Relaxed surfaces of MoWB8 (P-6m2)

Miller indices refer to the conventional cell with roughly a = 2.9 Å, c = 11.0 Å. A slab's termination, or an adsorbate's site, needn't be the most stable one. Unless it was free, the lattice is the bulk crystal's, which may come from another functional.

A (0001) slab (8 B, 1 Mo and 1 W atoms), relaxed in r2SCAN with the first 5 atoms held:
10
Lattice="2.949 0 0 -1.4745 2.5539 0 0 0 24.174" pbc="T T F"
Mo 1.468 0.848 6.206
B -0.005 1.7 7.612
B 1.469 0.848 8.348
B 0 1.703 9.35
B 1.474 0.851 10.071
W 0.001 1.703 11.597
B 1.453 0.839 13.202
B -0.041 1.679 13.757
B 0.741 0.428 14.933
B 2.136 1.233 15.111

A (0001) slab (8 B, 1 Mo and 1 W atoms), relaxed in r2SCAN with the first 5 atoms held:
10
Lattice="2.949 0 0 -1.4745 2.5539 0 0 0 24.174" pbc="T T F"
B 2.156 1.245 6.596
B 0.759 0.438 6.78
B -0.018 1.692 7.944
B 1.474 0.851 8.559
W 0 1.703 10.081
B 1.472 0.85 11.636
B -0.005 1.7 12.321
B 1.465 0.846 13.343
B -0.009 1.697 14.074
Mo 1.464 0.845 15.478

A (0001) slab with H2O added as an adsorbate (56 B, 2 H, 7 Mo, 1 O and 7 W atoms), relaxed in r2SCAN with the first 35 atoms held:
73
Lattice="-1.4745 7.6616 0 -7.3724 2.5539 0 0 0 24.174" pbc="T T F"
Mo -1.481 0.848 6.206
Mo -5.904 3.402 6.206
Mo -2.955 3.402 6.206
Mo -7.378 5.956 6.206
Mo -4.429 5.956 6.206
Mo -1.481 5.956 6.206
Mo -5.904 8.509 6.206
B -2.954 1.7 7.612
B -7.377 4.254 7.612
B -4.428 4.254 7.612
B -1.479 4.254 7.612
B -5.902 6.808 7.612
B -2.954 6.808 7.612
B -7.377 9.362 7.612
B -1.479 0.848 8.348
B -5.903 3.402 8.348
B -2.954 3.402 8.348
B -7.377 5.956 8.348
B -4.428 5.956 8.348
B -1.479 5.956 8.348
B -5.903 8.51 8.348
B -2.949 1.703 9.35
B -7.372 4.256 9.35
B -4.423 4.256 9.35
B -1.474 4.256 9.35
B -5.898 6.81 9.35
B -2.949 6.81 9.35
B -7.372 9.364 9.35
B -1.474 0.851 10.071
B -5.898 3.405 10.071
B -2.949 3.405 10.071
B -7.372 5.959 10.071
B -4.423 5.959 10.071
B -1.474 5.959 10.071
B -5.898 8.513 10.071
W -2.972 1.703 11.585
W -7.38 4.26 11.579
W -4.413 4.27 11.63
W -1.479 4.262 11.575
W -2.95 6.798 11.555
W -7.345 9.363 11.623
W -5.886 6.804 11.67
B -1.482 0.858 13.044
B -1.437 5.987 13.041
B -5.918 3.405 13.086
B -7.394 5.932 13.077
B -2.937 3.452 13.295
B -4.399 5.926 13.414
B -5.888 8.505 13.385
B -1.386 4.33 13.72
B -2.843 6.847 13.697
B -2.889 1.691 13.784
B -7.447 4.231 13.824
B -5.997 6.731 13.939
B -7.445 9.359 13.875
B -4.542 4.175 13.999
B -6.025 3.301 14.714
B -1.696 0.706 14.757
B -7.643 5.86 14.782
B -1.711 5.857 14.773
B -3.293 3.107 14.982
B -1.974 4.101 15.206
B -4.867 5.843 15.164
B -3.385 6.55 15.161
B -3.505 1.408 15.268
B -7.583 4.088 15.499
B -6.303 6.534 15.665
B -7.695 9.296 15.669
B -6.336 8.225 15.803
B -6.554 3.135 16.364
H -5.492 4.757 17.002
H -4.71 3.396 17.3
O -5.587 3.817 17.351

A (0001) slab (56 B, 7 Mo and 7 W atoms), relaxed in r2SCAN with the first 35 atoms held:
70
Lattice="-1.4745 7.6616 0 -7.3724 2.5539 0 0 0 24.174" pbc="T T F"
Mo -1.481 0.848 6.206
Mo -5.904 3.402 6.206
Mo -2.955 3.402 6.206
Mo -7.378 5.956 6.206
Mo -4.429 5.956 6.206
Mo -1.481 5.956 6.206
Mo -5.904 8.509 6.206
B -2.954 1.7 7.612
B -7.377 4.254 7.612
B -4.428 4.254 7.612
B -1.479 4.254 7.612
B -5.902 6.808 7.612
B -2.954 6.808 7.612
B -7.377 9.362 7.612
B -1.479 0.848 8.348
B -5.903 3.402 8.348
B -2.954 3.402 8.348
B -7.377 5.956 8.348
B -4.428 5.956 8.348
B -1.479 5.956 8.348
B -5.903 8.51 8.348
B -2.949 1.703 9.35
B -7.372 4.256 9.35
B -4.423 4.256 9.35
B -1.474 4.256 9.35
B -5.898 6.81 9.35
B -2.949 6.81 9.35
B -7.372 9.364 9.35
B -1.474 0.851 10.071
B -5.898 3.405 10.071
B -2.949 3.405 10.071
B -7.372 5.959 10.071
B -4.423 5.959 10.071
B -1.474 5.959 10.071
B -5.898 8.513 10.071
W -2.966 1.706 11.584
W -7.38 4.26 11.582
W -4.416 4.267 11.641
W -1.48 4.264 11.569
W -2.95 6.8 11.553
W -7.343 9.364 11.621
W -5.886 6.808 11.669
B -1.433 5.991 13.046
B -1.47 0.856 13.058
B -5.922 3.404 13.096
B -7.397 5.934 13.065
B -2.94 3.453 13.294
B -4.397 5.932 13.432
B -5.886 8.504 13.376
B -1.395 4.324 13.724
B -2.84 6.854 13.705
B -2.896 1.692 13.776
B -7.431 4.257 13.798
B -6.003 6.724 13.915
B -7.422 9.368 13.851
B -4.545 4.17 14.001
B -6.042 3.302 14.744
B -1.729 0.684 14.77
B -1.735 5.836 14.767
B -7.646 5.862 14.776
B -3.346 3.091 14.982
B -3.423 6.497 15.134
B -2.053 4.1 15.181
B -4.901 5.816 15.176
B -3.484 1.366 15.254
B -7.586 4.197 15.495
B -6.309 6.538 15.649
B -7.725 9.246 15.66
B -6.342 8.221 15.805
B -6.918 2.947 16.201

A (0001) slab with NH3 added as an adsorbate (56 B, 3 H, 7 Mo, 1 N and 7 W atoms), relaxed in r2SCAN with the first 35 atoms held:
74
Lattice="-1.4745 7.6616 0 -7.3724 2.5539 0 0 0 24.174" pbc="T T F"
Mo -1.481 0.848 6.206
Mo -5.904 3.402 6.206
Mo -2.955 3.402 6.206
Mo -7.378 5.956 6.206
Mo -4.429 5.956 6.206
Mo -1.481 5.956 6.206
Mo -5.904 8.509 6.206
B -2.954 1.7 7.612
B -7.377 4.254 7.612
B -4.428 4.254 7.612
B -1.479 4.254 7.612
B -5.902 6.808 7.612
B -2.954 6.808 7.612
B -7.377 9.362 7.612
B -1.479 0.848 8.348
B -5.903 3.402 8.348
B -2.954 3.402 8.348
B -7.377 5.956 8.348
B -4.428 5.956 8.348
B -1.479 5.956 8.348
B -5.903 8.51 8.348
B -2.949 1.703 9.35
B -7.372 4.256 9.35
B -4.423 4.256 9.35
B -1.474 4.256 9.35
B -5.898 6.81 9.35
B -2.949 6.81 9.35
B -7.372 9.364 9.35
B -1.474 0.851 10.071
B -5.898 3.405 10.071
B -2.949 3.405 10.071
B -7.372 5.959 10.071
B -4.423 5.959 10.071
B -1.474 5.959 10.071
B -5.898 8.513 10.071
W -2.968 1.685 11.606
W -7.369 4.265 11.594
W -4.418 4.254 11.58
W -1.48 4.28 11.586
W -5.901 6.818 11.582
W -2.94 6.804 11.607
W -7.374 9.345 11.681
B -1.463 0.894 13.071
B -5.863 3.42 13.12
B -2.964 3.424 13.094
B -7.379 5.932 13.059
B -4.452 5.908 13.086
B -1.514 5.954 13.347
B -5.876 8.509 13.413
B -2.856 1.766 13.814
B -1.444 4.185 13.766
B -5.908 6.744 13.77
B -3.037 6.875 13.787
B -7.383 4.259 13.855
B -4.405 4.283 13.944
B -7.399 9.423 13.947
B -5.884 3.463 14.743
B -4.428 6.139 14.729
B -1.488 0.912 14.812
B -2.861 3.45 14.757
B -7.365 6.105 14.801
B -5.878 7.188 15.317
B -1.498 4.467 15.386
B -2.927 1.844 15.498
B -7.342 4.428 15.545
B -3.064 6.868 15.457
B -1.562 6.145 15.69
B -5.905 8.789 15.82
B -7.399 9.61 15.761
B -6.256 3.523 16.39
H -4.864 5.065 16.985
H -4.29 3.539 17.218
N -5.123 4.126 17.309
H -5.382 4.183 18.288

A (0001) slab (56 B, 7 Mo and 7 W atoms), relaxed in r2SCAN with the first 35 atoms held:
70
Lattice="-1.4745 7.6616 0 -7.3724 2.5539 0 0 0 24.174" pbc="T T F"
Mo -1.481 0.848 6.206
Mo -5.904 3.402 6.206
Mo -2.955 3.402 6.206
Mo -7.378 5.956 6.206
Mo -4.429 5.956 6.206
Mo -1.481 5.956 6.206
Mo -5.904 8.509 6.206
B -2.954 1.7 7.612
B -7.377 4.254 7.612
B -4.428 4.254 7.612
B -1.479 4.254 7.612
B -5.902 6.808 7.612
B -2.954 6.808 7.612
B -7.377 9.362 7.612
B -1.479 0.848 8.348
B -5.903 3.402 8.348
B -2.954 3.402 8.348
B -7.377 5.956 8.348
B -4.428 5.956 8.348
B -1.479 5.956 8.348
B -5.903 8.51 8.348
B -2.949 1.703 9.35
B -7.372 4.256 9.35
B -4.423 4.256 9.35
B -1.474 4.256 9.35
B -5.898 6.81 9.35
B -2.949 6.81 9.35
B -7.372 9.364 9.35
B -1.474 0.851 10.071
B -5.898 3.405 10.071
B -2.949 3.405 10.071
B -7.372 5.959 10.071
B -4.423 5.959 10.071
B -1.474 5.959 10.071
B -5.898 8.513 10.071
W -2.967 1.691 11.596
W -7.37 4.268 11.599
W -4.417 4.252 11.587
W -1.474 4.277 11.581
W -5.903 6.817 11.586
W -2.939 6.802 11.606
W -7.37 9.345 11.657
B -1.472 0.89 13.052
B -5.861 3.425 13.128
B -2.958 3.426 13.106
B -7.374 5.93 13.082
B -4.451 5.913 13.084
B -5.87 8.507 13.343
B -1.494 5.954 13.418
B -2.875 1.764 13.792
B -1.447 4.182 13.781
B -7.38 4.259 13.832
B -5.902 6.748 13.779
B -3.04 6.885 13.804
B -7.346 9.42 13.881
B -4.404 4.294 13.953
B -4.446 6.094 14.733
B -1.556 0.941 14.766
B -5.883 3.442 14.766
B -2.872 3.478 14.779
B -7.357 6.09 14.855
B -1.474 4.708 15.311
B -5.874 7.095 15.377
B -2.918 1.891 15.493
B -7.491 4.395 15.546
B -3.149 6.903 15.474
B -7.285 9.569 15.689
B -1.601 6.347 15.797
B -5.829 8.72 15.798
B -6.793 3.067 16.182

A (0001) slab with H2O added as an adsorbate (56 B, 2 H, 7 Mo, 1 O and 7 W atoms), relaxed in r2SCAN with the first 35 atoms held:
73
Lattice="-1.4745 7.6616 0 -7.3724 2.5539 0 0 0 24.174" pbc="T T F"
Mo -1.481 0.848 6.206
Mo -5.904 3.402 6.206
Mo -2.955 3.402 6.206
Mo -7.378 5.956 6.206
Mo -4.429 5.956 6.206
Mo -1.481 5.956 6.206
Mo -5.904 8.509 6.206
B -2.954 1.7 7.612
B -7.377 4.254 7.612
B -4.428 4.254 7.612
B -1.479 4.254 7.612
B -5.902 6.808 7.612
B -2.954 6.808 7.612
B -7.377 9.362 7.612
B -1.479 0.848 8.348
B -5.903 3.402 8.348
B -2.954 3.402 8.348
B -7.377 5.956 8.348
B -4.428 5.956 8.348
B -1.479 5.956 8.348
B -5.903 8.51 8.348
B -2.949 1.703 9.35
B -7.372 4.256 9.35
B -4.423 4.256 9.35
B -1.474 4.256 9.35
B -5.898 6.81 9.35
B -2.949 6.81 9.35
B -7.372 9.364 9.35
B -1.474 0.851 10.071
B -5.898 3.405 10.071
B -2.949 3.405 10.071
B -7.372 5.959 10.071
B -4.423 5.959 10.071
B -1.474 5.959 10.071
B -5.898 8.513 10.071
W -2.957 1.686 11.617
W -7.393 4.267 11.596
W -4.412 4.262 11.587
W -1.478 4.271 11.597
W -5.899 6.813 11.601
W -2.955 6.804 11.612
W -7.355 9.355 11.606
B -1.473 0.859 13.126
B -5.89 3.41 13.088
B -4.427 5.902 13.125
B -7.411 5.966 13.11
B -1.479 5.956 13.13
B -2.926 3.469 13.18
B -5.898 8.496 13.279
B -2.927 1.74 13.828
B -7.365 4.256 13.843
B -5.891 6.758 13.795
B -2.991 6.832 13.833
B -7.4 9.383 13.789
B -4.415 4.251 13.972
B -1.441 4.264 13.975
B -5.873 3.417 14.728
B -2.947 3.307 14.79
B -7.283 5.994 14.785
B -4.433 6.039 14.815
B -1.43 6.013 14.79
B -1.502 0.908 14.885
B -7.339 4.365 15.528
B -3.024 6.814 15.536
B -5.886 6.872 15.457
B -7.385 9.397 15.534
B -2.967 1.826 15.553
B -5.875 8.549 15.751
B -1.596 6.972 16.239
B -6.405 3.237 16.355
H -4.453 3.14 17.038
H -5.098 4.552 17.284
O -5.271 3.596 17.368

A (0001) slab with NH3 added as an adsorbate (56 B, 3 H, 7 Mo, 1 N and 7 W atoms), relaxed in r2SCAN with the first 35 atoms held:
74
Lattice="-1.4745 7.6616 0 -7.3724 2.5539 0 0 0 24.174" pbc="T T F"
Mo -1.481 0.848 6.206
Mo -5.904 3.402 6.206
Mo -2.955 3.402 6.206
Mo -7.378 5.956 6.206
Mo -4.429 5.956 6.206
Mo -1.481 5.956 6.206
Mo -5.904 8.509 6.206
B -2.954 1.7 7.612
B -7.377 4.254 7.612
B -4.428 4.254 7.612
B -1.479 4.254 7.612
B -5.902 6.808 7.612
B -2.954 6.808 7.612
B -7.377 9.362 7.612
B -1.479 0.848 8.348
B -5.903 3.402 8.348
B -2.954 3.402 8.348
B -7.377 5.956 8.348
B -4.428 5.956 8.348
B -1.479 5.956 8.348
B -5.903 8.51 8.348
B -2.949 1.703 9.35
B -7.372 4.256 9.35
B -4.423 4.256 9.35
B -1.474 4.256 9.35
B -5.898 6.81 9.35
B -2.949 6.81 9.35
B -7.372 9.364 9.35
B -1.474 0.851 10.071
B -5.898 3.405 10.071
B -2.949 3.405 10.071
B -7.372 5.959 10.071
B -4.423 5.959 10.071
B -1.474 5.959 10.071
B -5.898 8.513 10.071
W -2.958 1.686 11.614
W -7.392 4.266 11.597
W -4.413 4.262 11.588
W -1.478 4.271 11.597
W -5.899 6.813 11.602
W -2.955 6.803 11.611
W -7.354 9.357 11.61
B -1.474 0.856 13.118
B -5.888 3.413 13.097
B -4.425 5.902 13.124
B -7.411 5.967 13.108
B -1.479 5.957 13.132
B -2.925 3.469 13.181
B -5.897 8.496 13.28
B -2.924 1.737 13.823
B -7.369 4.256 13.838
B -5.892 6.756 13.794
B -2.992 6.832 13.83
B -7.399 9.386 13.795
B -4.414 4.252 13.974
B -1.44 4.265 13.975
B -5.867 3.422 14.744
B -2.942 3.301 14.789
B -7.287 5.991 14.785
B -4.432 6.037 14.813
B -1.428 6.019 14.791
B -1.506 0.901 14.872
B -2.964 1.82 15.547
B -7.358 4.355 15.518
B -3.024 6.813 15.533
B -5.886 6.866 15.457
B -7.38 9.399 15.542
B -5.874 8.543 15.745
B -1.597 6.988 16.238
B -6.409 3.253 16.372
H -4.436 3.143 17.207
H -5.071 4.66 17.241
N -5.294 3.675 17.408
H -5.549 3.558 18.383

A (0001) slab with NH3 added as an adsorbate (56 B, 3 H, 7 Mo, 1 N and 7 W atoms), relaxed in r2SCAN with the first 35 atoms held:
74
Lattice="-1.4745 7.6616 0 -7.3724 2.5539 0 0 0 24.174" pbc="T T F"
Mo -1.481 0.848 6.206
Mo -5.904 3.402 6.206
Mo -2.955 3.402 6.206
Mo -7.378 5.956 6.206
Mo -4.429 5.956 6.206
Mo -1.481 5.956 6.206
Mo -5.904 8.509 6.206
B -2.954 1.7 7.612
B -7.377 4.254 7.612
B -4.428 4.254 7.612
B -1.479 4.254 7.612
B -5.902 6.808 7.612
B -2.954 6.808 7.612
B -7.377 9.362 7.612
B -1.479 0.848 8.348
B -5.903 3.402 8.348
B -2.954 3.402 8.348
B -7.377 5.956 8.348
B -4.428 5.956 8.348
B -1.479 5.956 8.348
B -5.903 8.51 8.348
B -2.949 1.703 9.35
B -7.372 4.256 9.35
B -4.423 4.256 9.35
B -1.474 4.256 9.35
B -5.898 6.81 9.35
B -2.949 6.81 9.35
B -7.372 9.364 9.35
B -1.474 0.851 10.071
B -5.898 3.405 10.071
B -2.949 3.405 10.071
B -7.372 5.959 10.071
B -4.423 5.959 10.071
B -1.474 5.959 10.071
B -5.898 8.513 10.071
W -2.959 1.713 11.591
W -7.379 4.261 11.591
W -4.415 4.253 11.601
W -1.481 4.256 11.605
W -5.89 6.805 11.611
W -2.949 6.798 11.604
W -7.361 9.371 11.582
B -1.49 0.859 13.111
B -4.409 5.924 13.125
B -1.433 5.949 13.107
B -7.385 5.962 13.079
B -5.907 3.439 13.221
B -5.897 8.502 13.207
B -2.908 3.43 13.317
B -7.424 4.294 13.76
B -5.879 6.722 13.811
B -2.933 6.826 13.822
B -7.371 9.397 13.819
B -2.961 1.682 13.877
B -4.425 4.295 13.897
B -1.387 4.292 13.864
B -1.443 0.838 14.747
B -7.373 5.928 14.752
B -1.514 5.896 14.776
B -4.454 6.063 14.839
B -5.917 9.13 14.835
B -3.57 3.049 14.893
B -5.342 3.119 14.865
B -7.539 4.347 15.544
B -2.947 6.746 15.523
B -5.931 6.617 15.551
B -7.72 9.147 15.904
B -6.514 8.043 16.043
B -6.54 3.104 16.069
H -2.548 4.37 16.226
B -0.829 0.452 16.279
N -2.92 3.412 16.265
H -2.13 2.782 16.468
H -3.596 3.352 17.023

A (0001) slab (56 B, 7 Mo and 7 W atoms), relaxed in r2SCAN with the first 35 atoms held:
70
Lattice="-1.4745 7.6616 0 -7.3724 2.5539 0 0 0 24.174" pbc="T T F"
Mo -1.481 0.848 6.206
Mo -5.904 3.402 6.206
Mo -2.955 3.402 6.206
Mo -7.378 5.956 6.206
Mo -4.429 5.956 6.206
Mo -1.481 5.956 6.206
Mo -5.904 8.509 6.206
B -2.954 1.7 7.612
B -7.377 4.254 7.612
B -4.428 4.254 7.612
B -1.479 4.254 7.612
B -5.902 6.808 7.612
B -2.954 6.808 7.612
B -7.377 9.362 7.612
B -1.479 0.848 8.348
B -5.903 3.402 8.348
B -2.954 3.402 8.348
B -7.377 5.956 8.348
B -4.428 5.956 8.348
B -1.479 5.956 8.348
B -5.903 8.51 8.348
B -2.949 1.703 9.35
B -7.372 4.256 9.35
B -4.423 4.256 9.35
B -1.474 4.256 9.35
B -5.898 6.81 9.35
B -2.949 6.81 9.35
B -7.372 9.364 9.35
B -1.474 0.851 10.071
B -5.898 3.405 10.071
B -2.949 3.405 10.071
B -7.372 5.959 10.071
B -4.423 5.959 10.071
B -1.474 5.959 10.071
B -5.898 8.513 10.071
W -2.956 1.685 11.611
W -7.389 4.266 11.601
W -4.414 4.258 11.593
W -1.477 4.271 11.592
W -5.901 6.815 11.593
W -2.953 6.805 11.606
W -7.353 9.357 11.612
B -1.46 0.863 13.13
B -5.891 3.411 13.125
B -4.431 5.904 13.112
B -7.406 5.968 13.102
B -1.476 5.963 13.137
B -2.929 3.465 13.178
B -5.894 8.491 13.289
B -2.924 1.738 13.808
B -7.359 4.282 13.841
B -5.887 6.749 13.78
B -2.989 6.837 13.839
B -7.386 9.376 13.817
B -4.42 4.258 13.97
B -1.448 4.264 13.96
B -2.938 3.307 14.785
B -5.864 3.439 14.781
B -7.314 6.03 14.785
B -4.46 6.046 14.785
B -1.434 5.96 14.792
B -1.54 0.917 14.874
B -5.916 6.938 15.428
B -2.961 1.838 15.548
B -3.097 6.79 15.547
B -7.449 4.466 15.56
B -7.418 9.439 15.592
B -5.876 8.596 15.776
B -6.736 3.178 16.225
B -1.654 6.833 16.242
